Relaxed point defects in ZnIn2SnAs4 (I-42m)

Each is one defect in a periodic cell, named by the atoms that it adds and removes. Nearby atoms may have rearranged, and its site needn't be the most stable one. Unless it was free, the lattice is the bulk crystal's, which may come from another functional.

One As vacancy (As23In12Sn6Zn6, charge +3), relaxed in r2SCAN:
47
Lattice="2.9921 -8.9763 -6.0034 2.9921 8.9763 -6.0034 8.9763 -2.9921 6.0034" pbc="T T T"
In 5.986 -3.003 -9.098
In 9.242 -0.321 -8.67
In 5.681 3.26 -8.681
As 4.396 -4.402 -7.455
As 7.452 -1.633 -7.393
As 4.369 1.466 -7.421
Sn 6.314 -5.648 -6.306
Zn 9.012 -3.001 -6.005
Zn 3.037 -2.919 -6.003
Sn 5.991 0.015 -5.961
Sn 11.979 -0.031 -5.956
Zn 8.961 2.977 -5.979
Sn 5.956 5.991 -5.969
As 13.466 -4.456 -4.567
As 10.381 -1.559 -4.558
As 4.419 -1.528 -4.55
As 7.567 1.546 -4.565
As 4.42 4.389 -4.593
As 7.592 -4.389 -4.474
In 9.028 -6.047 -2.997
In 11.9 -3.03 -3.027
In 5.954 -2.938 -2.995
In 2.972 0.048 -3.037
In 8.969 -0.004 -2.979
In 6.04 3.018 -3.048
As 10.53 -10.497 -1.461
As 1.475 -1.444 -1.473
As 4.583 1.429 -1.457
As 10.552 1.44 -1.468
As 7.448 -7.406 -1.386
As 10.521 -4.573 -1.42
As 4.579 -4.518 -1.393
As 7.408 -1.43 -1.426
As 7.426 4.565 -1.449
Zn 11.658 5.66 -0.315
Sn 8.965 -2.995 -0.018
Zn 6.037 0.033 -0.003
Zn 11.947 0.006 -0.037
Sn 8.961 2.96 -0.048
As 10.578 -7.405 1.386
As 7.408 -4.548 1.408
As 4.549 -1.396 1.385
As 10.54 -1.432 1.388
As 7.446 1.414 1.431
In 8.972 -5.972 2.956
In 5.992 -2.988 2.97
In 9.016 -0.028 2.955

One As vacancy (As23In12Sn6Zn6, charge -3), loosely relaxed in r2SCAN:
47
Lattice="2.9921 -8.9763 -6.0034 2.9921 8.9763 -6.0034 8.9763 -2.9921 6.0034" pbc="T T T"
Zn 6.261 -0.097 -11.779
In 6.005 -2.997 -8.932
As 7.597 -1.449 -7.514
As 4.446 -4.443 -7.424
As 4.459 1.563 -7.441
Zn 8.971 -2.951 -6.039
Sn 5.979 -0.042 -6.012
Zn 3.026 3.011 -6.009
Sn 5.768 -6.169 -5.822
As 7.525 -4.421 -4.666
As 13.541 -4.451 -4.554
As 4.42 -1.582 -4.556
As 10.44 -1.548 -4.589
As 7.56 1.565 -4.604
As 4.457 4.477 -4.583
In 5.01 -8.653 -3.653
In 3.38 -6.254 -2.973
In 8.85 -5.994 -3.003
In 6.039 -3.022 -3.022
In 11.976 -2.997 -2.993
In 3.052 0.032 -2.981
In 8.983 0 -3.022
In 5.997 3 -3.028
As 7.251 -7.577 -1.619
As 1.474 -1.453 -1.455
As 7.44 4.565 -1.45
As 10.508 -4.584 -1.441
As 4.601 -4.512 -1.379
As 7.414 -1.415 -1.419
As 10.547 1.446 -1.442
As 4.555 1.506 -1.421
As 10.681 -10.609 -1.301
Sn 9.001 -8.934 -0.081
Zn 6.105 -6.016 -0.074
Zn 11.951 -6.039 -0.004
Sn 8.994 -2.985 -0.002
Sn 3.089 -2.908 0.035
Zn 5.911 0.003 0.002
Sn 8.963 2.981 0.026
As 10.554 -1.415 1.442
As 7.378 1.411 1.447
As 10.689 -7.59 1.503
As 7.445 -4.541 1.462
As 4.389 -1.201 1.575
In 9.081 -6.039 2.969
In 5.999 -2.868 3.04
In 8.967 0.005 3.035

One As vacancy (As23In12Sn6Zn6, charge +1), relaxed in r2SCAN:
47
Lattice="2.9921 -8.9763 -6.0034 2.9921 8.9763 -6.0034 8.9763 -2.9921 6.0034" pbc="T T T"
In 5.977 -3.078 -8.986
In 9.203 -0.169 -8.809
As 4.476 1.543 -7.502
As 7.503 -1.567 -7.443
As 4.482 -4.469 -7.349
Zn 3.046 -2.95 -6.077
Zn 8.959 -3.031 -6.016
Sn 5.995 0.021 -5.985
Sn 11.971 -0.032 -5.997
Zn 8.944 2.982 -5.979
Sn 5.953 5.966 -5.998
Sn 5.714 -6.199 -5.668
As 7.491 -4.465 -4.625
As 10.38 -1.562 -4.591
As 4.428 -1.535 -4.568
As 4.42 4.392 -4.581
As 13.501 -4.493 -4.536
As 7.515 1.587 -4.536
In 9.001 -5.908 -3.056
In 6.071 -2.943 -3.06
In 11.955 -2.978 -3.04
In 8.983 0.023 -3.019
In 3.068 0.075 -2.99
In 2.951 -5.801 -2.91
In 5.928 2.987 -2.938
As 10.55 -10.501 -1.482
As 1.484 -1.439 -1.492
As 10.555 1.447 -1.468
As 7.476 -7.352 -1.411
As 4.635 -4.474 -1.428
As 10.548 -4.517 -1.441
As 7.436 -1.398 -1.438
As 7.425 4.559 -1.448
As 4.469 1.512 -1.319
Zn 11.651 5.641 -0.305
Zn 11.984 0.003 -0.056
Zn 5.993 0.062 -0.072
Sn 9.002 -2.951 -0.013
Sn 8.955 2.96 -0.026
As 10.573 -7.401 1.354
As 7.432 -4.538 1.394
As 4.565 -1.413 1.359
As 10.576 -1.413 1.424
As 7.418 1.421 1.442
In 8.992 -5.983 2.957
In 5.989 -2.995 2.972
In 9.059 0.068 2.998

One As vacancy (As23In12Sn6Zn6, charge -1), loosely relaxed in r2SCAN:
47
Lattice="2.9921 -8.9763 -6.0034 2.9921 8.9763 -6.0034 8.9763 -2.9921 6.0034" pbc="T T T"
In 6.025 -2.985 -8.994
In 6.42 2.575 -8.967
In 8.589 0.402 -8.943
As 4.484 -4.393 -7.446
As 7.557 -1.533 -7.427
As 4.469 1.548 -7.444
Zn 3 -3.062 -6.002
Zn 8.958 -3.024 -6.012
Sn 5.946 -0.057 -5.977
Zn 3.02 3.003 -6.036
Sn 5.757 -6.168 -5.874
As 7.494 -4.469 -4.638
As 13.495 -4.445 -4.552
As 10.396 -1.575 -4.575
As 7.548 1.553 -4.61
As 4.436 4.443 -4.592
As 4.409 -1.605 -4.529
In 8.97 -5.926 -3.033
In 6.048 -3.019 -3.011
In 11.952 -2.974 -2.971
In 8.956 0 -3.016
In 3.068 0.066 -3.007
In 5.997 2.99 -3.037
As 10.541 -10.456 -1.491
As 1.486 -1.426 -1.48
As 10.554 1.435 -1.469
As 7.421 4.574 -1.471
As 7.472 -7.387 -1.418
As 10.542 -4.567 -1.399
As 4.593 -4.537 -1.413
As 7.403 -1.418 -1.408
As 4.555 1.516 -1.431
Zn 11.646 5.686 -0.329
Sn 9.009 -8.965 0.045
Zn 6.052 -5.945 0.012
Sn 3.015 -2.956 0.017
Sn 8.984 -2.979 0.004
Zn 5.906 0.02 -0.026
Sn 8.962 2.981 -0.045
As 10.563 -1.414 1.419
As 7.4 1.442 1.41
As 10.759 -7.629 1.528
As 7.451 -4.521 1.496
As 4.355 -1.218 1.499
In 9.1 -6.065 2.961
In 5.909 -2.872 2.963
In 9.047 0.095 2.967

One As vacancy (As23In12Sn6Zn6, charge +2, atomic moments summing to 0.5 μB), relaxed in r2SCAN:
47
Lattice="2.9921 -8.9763 -6.0034 2.9921 8.9763 -6.0034 8.9763 -2.9921 6.0034" pbc="T T T"
In 5.987 -3.043 -9.057
In 9.24 -0.278 -8.708
In 5.74 3.257 -8.723
As 4.439 -4.42 -7.429
As 7.473 -1.616 -7.41
As 4.397 1.485 -7.439
Zn 3.05 -2.94 -6.054
Sn 5.979 -5.98 -5.973
Zn 8.995 -3.024 -6.017
Sn 5.997 0.013 -5.965
Sn 11.978 -0.031 -5.967
Zn 8.96 2.975 -5.979
Sn 5.957 5.991 -5.98
As 13.49 -4.47 -4.561
As 7.554 -4.418 -4.553
As 10.377 -1.563 -4.574
As 4.423 -1.544 -4.563
As 7.545 1.568 -4.552
As 4.422 4.391 -4.599
In 9.011 -5.971 -3.026
In 11.922 -3.015 -3.042
In 6.017 -2.948 -3.028
In 8.974 0.008 -2.996
In 3.034 0.06 -3.019
In 5.988 3.013 -3.003
As 10.539 -10.485 -1.477
As 1.483 -1.432 -1.484
As 10.553 1.446 -1.469
As 7.432 4.567 -1.459
As 7.467 -7.384 -1.398
As 4.606 -4.496 -1.404
As 10.536 -4.548 -1.428
As 7.425 -1.42 -1.431
As 4.558 1.466 -1.42
Zn 11.657 5.667 -0.32
Sn 8.988 -2.973 -0.013
Zn 11.948 0.001 -0.038
Zn 6.021 0.052 -0.047
Sn 8.958 2.966 -0.043
As 10.58 -7.399 1.375
As 7.423 -4.543 1.4
As 4.561 -1.397 1.373
As 10.552 -1.423 1.417
As 7.425 1.428 1.428
In 8.982 -5.97 2.959
In 5.999 -2.986 2.966
In 9.029 0.037 2.969

One As vacancy (As23In12Sn6Zn6, charge -2, atomic moments summing to 0.5 μB), loosely relaxed in r2SCAN:
47
Lattice="2.9921 -8.9763 -6.0034 2.9921 8.9763 -6.0034 8.9763 -2.9921 6.0034" pbc="T T T"
In 6.228 2.703 -8.984
In 6.036 -3.001 -8.918
As 7.608 -1.455 -7.492
As 4.491 -4.458 -7.409
As 4.423 1.54 -7.398
Zn 3.023 -3.062 -6.004
Zn 8.981 -2.956 -6.035
Sn 5.983 -0.052 -5.994
Zn 3.009 3.025 -5.981
Zn 3.034 8.867 -5.941
Sn 5.835 -6.191 -5.832
As 7.545 -4.426 -4.659
As 10.425 -1.556 -4.573
As 7.571 1.557 -4.605
As 4.46 4.466 -4.573
As 13.542 -4.451 -4.51
As 4.427 -1.592 -4.542
In 5.179 -8.575 -3.486
In 8.896 -5.976 -3.011
In 6.048 -3.036 -3.027
In 11.956 -3.001 -2.971
In 3.075 0.045 -2.98
In 8.973 -0.004 -3.006
In 6.023 3.001 -3.033
As 7.277 -7.523 -1.619
As 10.622 -10.546 -1.366
As 4.573 -4.551 -1.438
As 10.528 -4.605 -1.415
As 1.483 -1.424 -1.446
As 7.42 -1.442 -1.411
As 10.552 1.447 -1.439
As 4.601 1.499 -1.434
As 7.447 4.577 -1.449
Sn 8.951 -8.939 -0.067
Zn 6.067 -6.015 -0.081
Sn 9.006 -2.998 0.006
Sn 3.065 -2.941 0.015
Zn 5.946 0 -0.006
Sn 8.979 2.995 0.012
As 7.425 -4.541 1.448
As 7.406 1.428 1.443
As 10.661 -7.576 1.478
As 10.558 -1.425 1.452
As 4.384 -1.222 1.521
In 9.057 -6.019 2.981
In 5.969 -2.878 3.004
In 9.005 0.039 3.023

One Zn vacancy (As24In12Sn6Zn5, charge -2), loosely relaxed in r2SCAN:
47
Lattice="2.9921 -8.9763 -6.0034 2.9921 8.9763 -6.0034 8.9763 -2.9921 6.0034" pbc="T T T"
In 5.922 -2.95 -9.062
As 4.43 -4.435 -7.462
As 7.54 -1.557 -7.468
As 4.428 1.55 -7.46
Sn 5.95 -6.009 -5.978
Zn 8.995 -2.983 -6.03
Sn 5.986 -0.004 -6.018
Zn 3 2.988 -6.004
As 4.305 -7.657 -4.752
As 13.615 -4.324 -4.699
As 7.551 -4.421 -4.586
As 4.418 -1.563 -4.57
As 10.419 -1.556 -4.569
As 7.543 1.557 -4.561
As 4.433 4.432 -4.571
In 5.919 -8.917 -3.085
In 3.05 -6.052 -3.076
In 12.014 -3.05 -3.055
In 8.967 -5.987 -3.002
In 5.99 -3.002 -3.011
In 2.946 -0.064 -2.957
In 8.994 0 -2.997
In 5.979 3 -2.996
As 4.563 -4.582 -1.451
As 7.389 -7.42 -1.448
As 10.541 -4.552 -1.438
As 7.42 -1.437 -1.432
As 4.535 1.436 -1.445
As 10.536 1.445 -1.424
As 7.441 4.542 -1.441
As 10.635 -10.624 -1.264
As 1.379 -1.356 -1.291
Sn 8.991 -8.992 -0.051
Sn 2.994 -2.989 -0.051
Zn 6.008 -5.969 0.019
Zn 11.969 -6.019 -0.007
Sn 8.985 -2.995 0.011
Zn 5.958 0.001 -0.002
Sn 9.002 3.014 0.054
As 10.523 -7.428 1.447
As 4.551 -1.449 1.448
As 7.41 1.419 1.442
As 7.434 -4.545 1.479
As 10.534 -1.435 1.461
In 9.058 -5.942 3.064
In 6.044 -2.917 3.066
In 8.907 -0.054 3.058

One Zn vacancy (As24In12Sn6Zn5, charge -1, atomic moments summing to 0.6 μB), loosely relaxed in r2SCAN:
47
Lattice="2.9921 -8.9763 -6.0034 2.9921 8.9763 -6.0034 8.9763 -2.9921 6.0034" pbc="T T T"
In 5.912 -2.93 -9.062
As 4.435 -4.429 -7.457
As 7.531 -1.546 -7.473
As 4.428 1.539 -7.464
Sn 5.946 -6.012 -5.971
Zn 8.986 -2.979 -6.04
Sn 5.982 -0.008 -6.011
Zn 3.003 2.987 -6.004
Sn 5.999 5.972 -5.987
As 4.271 -7.692 -4.797
As 13.648 -4.299 -4.74
As 7.55 -4.422 -4.587
As 4.415 -1.573 -4.561
As 10.411 -1.563 -4.572
As 7.54 1.556 -4.566
As 4.418 4.424 -4.557
In 5.905 -8.905 -3.077
In 3.051 -6.071 -3.059
In 12.022 -3.053 -3.063
In 8.971 -5.984 -3.005
In 6.001 -3.001 -3.007
In 2.974 -0.019 -2.967
In 8.985 -0.007 -2.997
In 5.986 2.999 -2.992
In 12 3.009 -2.935
As 7.385 -7.41 -1.453
As 4.555 -4.576 -1.455
As 10.548 -4.555 -1.445
As 7.421 -1.441 -1.424
As 4.546 1.444 -1.43
As 10.521 1.43 -1.418
As 7.436 4.539 -1.434
As 10.62 -10.598 -1.288
As 1.426 -1.399 -1.34
Sn 8.978 -8.981 -0.021
Zn 6.001 -5.973 0.027
Zn 11.97 -6.012 -0.011
Sn 8.994 -2.998 0.005
Zn 5.971 0.002 -0.001
Sn 9.005 3.021 0.06
As 7.412 1.419 1.446
As 10.54 -7.422 1.453
As 7.426 -4.545 1.465
As 4.563 -1.43 1.463
As 10.535 -1.43 1.457
In 6.037 -2.94 3.076
In 8.927 -0.037 3.052

One Sn vacancy (As24In12Sn5Zn6, charge -4), loosely relaxed in r2SCAN:
47
Lattice="2.9921 -8.9763 -6.0034 2.9921 8.9763 -6.0034 8.9763 -2.9921 6.0034" pbc="T T T"
Zn 5.989 -0.01 -11.947
In 6.14 -2.929 -8.894
In 8.895 -0.135 -8.91
In 5.854 2.918 -8.889
As 4.437 -4.409 -7.427
As 7.373 -1.378 -7.214
As 4.626 1.363 -7.209
Zn 8.913 -2.922 -6.137
Zn 3.081 2.909 -6.138
Sn 5.981 -6.006 -6.001
Sn 11.945 0.009 -5.985
Sn 5.984 5.949 -6.003
Zn 3.082 -2.894 -5.879
Zn 8.877 2.89 -5.888
As 4.624 -1.351 -4.777
As 7.319 1.342 -4.811
As 7.533 -4.411 -4.578
As 10.394 -1.579 -4.562
As 4.406 4.408 -4.561
As 4.426 -7.539 -4.508
As 13.534 -4.426 -4.481
In 5.836 -2.935 -3.11
In 3.064 -0.125 -3.109
In 8.884 0.119 -3.138
In 6.102 2.904 -3.132
In 8.961 -5.965 -2.993
In 11.968 2.986 -2.997
In 8.968 5.977 -3.004
In 12.041 -2.835 -2.895
As 7.412 -1.446 -1.509
As 4.536 1.439 -1.491
As 10.538 -10.533 -1.421
As 7.397 -7.429 -1.446
As 4.557 -4.567 -1.441
As 10.556 -4.541 -1.436
As 1.444 -1.423 -1.429
As 10.516 1.41 -1.444
As 7.409 4.52 -1.44
Zn 5.988 0.002 -0.071
Sn 8.969 -2.974 -0.032
Sn 9.015 3.017 0.013
As 10.559 -7.415 1.436
As 7.411 -4.556 1.417
As 4.549 -1.417 1.427
As 10.551 -1.439 1.429
As 7.416 1.437 1.428
In 9.006 0.003 3.003

One Sn vacancy (As24In12Sn5Zn6, charge -3, atomic moments summing to 0.6 μB), relaxed in r2SCAN:
47
Lattice="2.9921 -8.9763 -6.0034 2.9921 8.9763 -6.0034 8.9763 -2.9921 6.0034" pbc="T T T"
Zn 5.997 -0.007 -11.971
In 8.932 -0.056 -8.953
In 6.05 -2.957 -8.931
In 5.89 2.939 -8.907
As 4.418 -4.423 -7.419
As 7.468 -1.474 -7.327
As 4.609 1.392 -7.245
Zn 3.058 2.926 -6.075
Sn 5.992 -6.007 -6.016
Zn 8.947 -2.972 -6.021
Sn 11.96 0.009 -5.991
Sn 5.983 5.957 -6.009
Zn 3.075 -2.898 -5.869
Zn 8.883 2.907 -5.876
As 4.617 -1.353 -4.783
As 7.322 1.363 -4.806
As 7.512 -4.423 -4.552
As 4.42 4.412 -4.554
As 4.419 -7.526 -4.532
As 13.521 -4.416 -4.517
As 10.406 -1.556 -4.545
In 5.828 -2.919 -3.098
In 3.063 -0.121 -3.11
In 8.876 0.122 -3.12
In 6.086 2.898 -3.109
In 8.971 -5.97 -2.988
In 11.973 2.989 -2.997
In 8.972 5.981 -3.002
In 12.031 -2.874 -2.904
As 7.406 -1.439 -1.501
As 4.537 1.426 -1.489
As 10.541 -10.534 -1.425
As 7.406 -7.411 -1.425
As 4.564 -4.559 -1.432
As 10.551 -4.547 -1.428
As 1.449 -1.426 -1.437
As 10.523 1.411 -1.443
As 7.396 4.532 -1.448
Zn 5.984 -0.002 -0.061
Sn 8.961 -2.976 -0.037
Sn 8.998 3.006 0.013
As 10.558 -7.416 1.443
As 7.412 -4.553 1.428
As 4.547 -1.424 1.432
As 10.546 -1.446 1.427
As 7.41 1.432 1.428
In 9 -0.001 2.997

One In vacancy (As24In11Sn6Zn6, charge -3), loosely relaxed in r2SCAN:
47
Lattice="2.9921 -8.9763 -6.0034 2.9921 8.9763 -6.0034 8.9763 -2.9921 6.0034" pbc="T T T"
In 5.993 -2.986 -8.994
As 4.686 1.739 -7.608
As 4.435 -4.426 -7.408
As 7.549 -1.528 -7.431
Zn 3.088 2.9 -6.118
Sn 5.939 -6.059 -5.955
Zn 8.976 -2.976 -5.996
Sn 5.903 0.035 -6.046
Zn 3.106 -8.868 -5.887
As 7.529 -4.426 -4.582
As 4.431 -1.595 -4.556
As 10.445 -1.559 -4.573
As 7.544 1.555 -4.605
As 4.414 4.432 -4.594
As 13.53 -4.389 -4.541
As 4.268 -7.276 -4.365
In 5.895 -8.897 -3.093
In 8.969 -5.967 -2.997
In 2.98 -0.049 -2.994
In 8.971 -0.007 -3.026
In 5.984 2.99 -3.036
In 5.887 -3.128 -2.928
In 12.048 -2.881 -2.896
As 4.24 -4.768 -1.682
As 7.399 -1.475 -1.461
As 10.546 -10.518 -1.396
As 7.401 -7.421 -1.445
As 10.564 -4.551 -1.416
As 1.401 -1.439 -1.396
As 4.55 1.428 -1.445
As 10.549 1.431 -1.448
As 7.425 4.543 -1.436
Zn 5.866 -5.882 -0.155
Sn 3.056 -3.057 -0.085
Sn 8.97 -3.006 -0.004
Zn 5.985 -0.021 -0.011
Sn 9.013 3.001 0.005
Sn 9.034 -8.873 0.06
Zn 11.875 -6.077 0.119
As 7.385 -4.574 1.406
As 4.529 -1.433 1.438
As 10.561 -1.438 1.412
As 7.43 1.435 1.432
As 10.713 -7.648 1.657
In 9.057 -6.04 2.913
In 6.006 -2.968 3.009
In 9.003 -0.004 3.011

One In vacancy (As24In11Sn6Zn6, charge -2, atomic moments summing to 0.6 μB), loosely relaxed in r2SCAN:
47
Lattice="2.9921 -8.9763 -6.0034 2.9921 8.9763 -6.0034 8.9763 -2.9921 6.0034" pbc="T T T"
In 6.006 -2.979 -9.004
As 4.709 1.737 -7.614
As 4.434 -4.412 -7.437
As 7.537 -1.534 -7.411
Zn 3.099 2.901 -6.116
Sn 5.948 -6.001 -5.97
Zn 8.99 -2.98 -5.991
Sn 5.901 0.039 -6.031
Zn 3.016 -8.933 -5.942
As 7.53 -4.41 -4.563
As 10.448 -1.562 -4.564
As 7.534 1.56 -4.593
As 4.412 4.421 -4.589
As 4.297 -7.4 -4.477
As 13.509 -4.407 -4.537
As 4.434 -1.593 -4.549
In 5.918 -8.905 -3.003
In 8.981 -5.965 -3.007
In 2.983 -0.037 -3.002
In 8.961 -0.014 -3.032
In 5.973 2.983 -3.021
In 5.888 -3.115 -2.91
In 12.057 -2.875 -2.887
As 4.233 -4.741 -1.656
As 10.537 -10.522 -1.432
As 7.418 -7.387 -1.42
As 10.56 -4.543 -1.423
As 7.397 -1.469 -1.449
As 1.427 -1.445 -1.4
As 4.533 1.427 -1.428
As 10.54 1.409 -1.443
As 7.417 4.54 -1.438
Zn 5.859 -5.879 -0.123
Sn 9.031 -8.907 0.048
Sn 3.051 -3.051 -0.044
Sn 8.976 -3.001 -0.001
Zn 5.985 -0.013 -0.007
Sn 9.005 2.996 -0.004
Zn 11.916 -6.039 0.069
As 7.399 -4.579 1.413
As 4.521 -1.41 1.445
As 10.571 -1.437 1.405
As 7.431 1.434 1.427
As 10.717 -7.589 1.593
In 9.039 -6.046 2.972
In 5.989 -2.981 3.006
In 9.007 -0.003 2.991

One interstitial As atom (As25In12Sn6Zn6, charge +1), loosely relaxed in r2SCAN:
49
Lattice="2.9921 -8.9763 -6.0034 2.9921 8.9763 -6.0034 8.9763 -2.9921 6.0034" pbc="T T T"
In 6.269 -3.088 -9.086
As 4.466 -4.53 -7.464
As 7.611 -1.569 -7.454
As 4.416 1.639 -7.458
Zn 8.957 -3.101 -6.056
Sn 5.827 -0.149 -6.144
Zn 3.034 -8.928 -6
Sn 6.074 -6.048 -5.969
Zn 8.934 2.969 -5.993
Zn 2.929 -3.106 -5.834
As 10.274 -1.521 -4.695
As 7.443 1.464 -4.712
As 4.484 4.317 -4.693
As 13.493 -4.454 -4.583
As 4.449 -7.545 -4.547
As 7.56 -4.43 -4.547
As 4.37 -1.613 -4.518
In 11.87 -2.689 -3.077
In 8.893 0.043 -3.071
In 6.008 2.892 -3.067
In 6.026 -8.969 -3.005
In 3.039 -5.964 -3
In 8.977 -6.015 -3.031
In 6.012 -2.982 -2.995
In 2.967 -0.002 -2.976
In 11.927 3.017 -3.005
In 8.951 5.955 -3.008
As 12.764 -5.178 -2.192
As 10.452 -4.515 -1.455
As 10.491 1.423 -1.489
As 7.386 4.49 -1.489
As 10.509 -10.571 -1.427
As 7.409 -7.388 -1.445
As 4.581 -4.535 -1.444
As 1.403 -1.446 -1.42
As 7.395 -1.386 -1.443
As 4.587 1.38 -1.436
Sn 8.937 -8.985 -0.055
Sn 3.016 -2.988 -0.038
Sn 8.916 -2.91 0.036
Zn 5.978 -0.022 0.014
Zn 11.881 0 -0.049
Sn 8.935 2.956 -0.038
As 7.384 -4.556 1.418
As 4.55 -1.447 1.435
As 7.406 1.409 1.43
As 10.45 -7.492 1.482
As 10.54 -1.416 1.457
In 8.934 -0.035 2.99

One interstitial As atom (As25In12Sn6Zn6, charge +3), relaxed in r2SCAN:
49
Lattice="2.9921 -8.9763 -6.0034 2.9921 8.9763 -6.0034 8.9763 -2.9921 6.0034" pbc="T T T"
In 5.947 -2.946 -9.001
In 5.821 3.091 -8.855
In 8.948 0.032 -8.801
As 4.323 -4.312 -7.466
As 7.487 -1.571 -7.39
As 4.363 1.517 -7.412
Sn 5.93 -5.711 -5.989
Zn 14.835 -2.982 -5.999
Zn 8.957 -2.925 -5.954
Sn 5.959 0.017 -5.981
Zn 8.936 2.974 -5.951
Sn 5.96 5.807 -5.964
Sn 11.937 0.031 -5.942
As 4.409 -7.457 -4.566
As 13.485 -4.407 -4.552
As 4.407 -1.554 -4.573
As 7.542 -4.324 -4.497
As 10.387 -1.529 -4.534
As 7.538 1.535 -4.538
As 4.332 4.376 -4.514
In 2.949 0.04 -3.148
In 11.83 2.939 -3.056
In 6.072 3.077 -3.065
In 8.933 -5.936 -2.971
In 11.912 -2.998 -3.002
In 5.936 -2.936 -2.967
In 8.958 -0.005 -2.959
In 9.04 5.931 -2.836
As 10.522 -10.443 -1.403
As 7.423 -7.363 -1.365
As 4.583 -4.584 -1.425
As 10.471 -4.507 -1.41
As 1.448 -1.461 -1.415
As 7.368 -1.401 -1.414
As 10.502 1.442 -1.387
As 4.454 1.533 -1.404
As 7.362 4.574 -1.357
Zn 11.912 -5.892 -0.006
Sn 8.925 -2.948 0
Zn 11.944 -0.011 -0.016
Zn 6.049 0.063 0.018
Sn 8.948 3.002 0.032
As 2.957 0.041 0.06
As 7.356 -4.499 1.442
As 10.462 -1.373 1.419
As 10.541 -7.364 1.453
As 4.507 -1.454 1.461
As 7.371 1.491 1.481
In 8.942 0.05 2.998

One interstitial As atom (As25In12Sn6Zn6, charge -1), loosely relaxed in r2SCAN:
49
Lattice="2.9921 -8.9763 -6.0034 2.9921 8.9763 -6.0034 8.9763 -2.9921 6.0034" pbc="T T T"
As 5.219 -0.86 -10.119
In 8.979 0.006 -8.971
In 5.982 2.93 -9.007
In 6.207 -2.917 -8.845
As 4.507 -4.406 -7.428
As 4.45 1.657 -7.273
As 7.727 -1.532 -7.228
Sn 6.03 -5.959 -5.957
Zn 3.007 -3.002 -6.023
Sn 6.006 -0.013 -5.963
Zn 8.962 2.932 -6.026
Sn 5.889 5.883 -6.016
Zn 9.095 -3.075 -5.9
As 4.474 -7.546 -4.585
As 4.431 -1.584 -4.557
As 7.611 -4.443 -4.517
As 10.522 -1.631 -4.544
As 7.558 1.525 -4.534
As 4.308 4.404 -4.549
As 12.37 -5.563 -3.95
In 11.939 2.946 -3.05
In 5.924 2.967 -3.062
In 9.117 -6.015 -3.049
In 5.988 -3.042 -3.002
In 8.992 -0.108 -3.046
In 2.972 -0.006 -3.029
In 8.964 5.979 -2.996
In 12.069 -2.904 -2.874
As 10.561 -10.486 -1.509
As 1.427 -1.494 -1.499
As 4.513 1.418 -1.453
As 10.513 1.351 -1.502
As 7.345 4.53 -1.513
As 7.475 -7.406 -1.448
As 4.532 -4.591 -1.436
As 10.537 -4.511 -1.385
As 7.405 -1.493 -1.444
Sn 8.663 2.684 -0.218
Zn 5.746 -0.239 -0.118
Sn 8.997 -9 -0.015
Sn 8.925 -3.044 0.049
Zn 11.856 -0.004 0.058
As 7.133 1.148 1.318
As 10.555 -7.45 1.427
As 4.418 -1.553 1.441
As 7.341 -4.598 1.451
As 10.465 -1.451 1.461
In 8.982 0.153 2.917
Zn 9.038 -2.94 5.835

One interstitial As atom (As25In12Sn6Zn6, charge -3), loosely relaxed in r2SCAN:
49
Lattice="2.9921 -8.9763 -6.0034 2.9921 8.9763 -6.0034 8.9763 -2.9921 6.0034" pbc="T T T"
In 6.106 -2.904 -8.843
As 4.529 -4.435 -7.353
As 7.705 -1.479 -7.335
As 4.504 1.647 -7.333
Zn 3.059 -2.989 -5.989
Zn 9.069 -3.024 -6.009
Sn 6.045 0.02 -5.956
Zn 3.024 8.944 -5.973
Sn 6.044 -5.996 -5.923
Zn 8.941 2.941 -5.921
Sn 5.933 5.963 -5.927
As 10.561 -1.651 -4.603
As 4.252 4.44 -4.6
As 4.486 -7.59 -4.508
As 7.632 -4.42 -4.539
As 4.457 -1.55 -4.526
As 7.527 1.554 -4.453
As 13.672 -4.355 -4.374
As 11.881 -6.101 -4.194
In 9.219 -5.95 -3.104
In 9.143 -0.079 -3.1
In 5.898 3.143 -3.072
In 6.176 -8.919 -2.95
In 3.052 -5.978 -2.995
In 6.011 -3.036 -2.974
In 2.961 0.023 -2.995
In 12.105 -2.939 -2.878
As 7.519 -1.476 -1.519
As 10.579 1.413 -1.523
As 4.537 1.492 -1.494
As 7.407 4.631 -1.55
As 10.695 -10.522 -1.396
As 4.556 -4.555 -1.382
As 1.436 -1.455 -1.442
As 7.492 -7.295 -1.329
As 10.577 -4.495 -1.346
Sn 8.179 2.224 -0.58
Zn 6.228 0.205 -0.273
Sn 9.058 -8.982 -0.039
Zn 11.877 -0.009 -0.042
Sn 8.961 -3.007 0.05
As 4.603 -1.366 1.313
As 10.588 -7.416 1.439
As 10.505 -1.408 1.437
As 7.368 -4.525 1.479
As 6.568 0.584 2.074
In 9.021 0.221 2.883
In 8.989 -5.979 2.967
In 6.011 -2.843 3.024
